Crystal record: LiCoFeO3 (C2)

LiCoFeO3 was built from LiMgFeO3 (Imm2; itself a constructed crystal) by replacing Mg by Co.

VASP relaxed the cell in r2SCAN, with PBE PAW potentials (Li_sv, O, Fe, Co), a 520 eV cutoff, Gaussian smearing of 0.1 eV. That geometry also served for the hybrid HSE06 (VASP). A copy was also relaxed with PBEsol (VASP).

Computing times, on virtual CPUs of a shared Intel Xeon server
Method | k-points | One run
r2SCAN (VASP) | 7×7×7 | 40 min on 16 CPUs
PBEsol (VASP) | 7×7×7 | 4.1 min on 6 CPUs
r2SCAN-L (VASP) | 7×7×7 | 5.7 min on 12 CPUs
HSE06 (VASP) | 3×3×3 | 44 min on 16 CPUs
One run is the wall time to compute the 12-atom cell from scratch, at fixed geometry with those k-points, plus any analysis of its bands, orbitals and charges, which differs between methods. Semilocal runs correct the energies, forces and stresses of HSE06 (VASP) for a coarse k-mesh, and a single run's time leaves them out.

The HSE06 k-mesh is coarse, which can put its gap about 0.05 eV off. Bulk LiCoFeO3 was computed with one antiparallel order, which can lower its symmetry. At its relaxed geometry under PBEsol, the parallel order ends about 85 meV per magnetic atom higher, and no other order was tried.

{"space_group": "C2 (No. 5)", "abc_angstrom": [5.042, 8.605, 5.056], "angles": [90, 107.64, 90], "sites": [["Li", "2a", 0, 0.0165, 0], ["O", "4c", 0.2418, 0.1815, 0.2658], ["O", "4c", 0.2365, 0.3264, 0.7422], ["O", "4c", 0.2243, 0.0092, 0.7325], ["Co", "2a", 0, 0.6519, 0], ["Fe", "2a", 0, 0.3523, 0], ["Li", "2b", 0, 0.5089, 0.5], ["Co", "2b", 0, 0.1712, 0.5], ["Fe", "2b", 0, 0.8372, 0.5]]}

Property | Method and value
Band gap (eV) | r2SCAN gives 0.51, HSE06 gives 1.95, PBEsol gives 0.03
Formation energy (eV/atom) | r2SCAN gives −1.636, PBEsol gives −1.326
Spin moment per atom (μB) | r2SCAN gives 0.17, HSE06 gives 0.17, PBEsol gives 0.18
Volume per atom (Å³) | r2SCAN gives 8.71, PBEsol gives 8.52

In r2SCAN the valence edge is mainly Co d; the conduction edge is mainly Fe d. PBEsol+DMFT in the program w2dynamics has no result, as it moved more charge than its fixed density allows.

At 0 K, the machine-learned potential PET-OMat-S finds no imaginary vibration at the zone centre.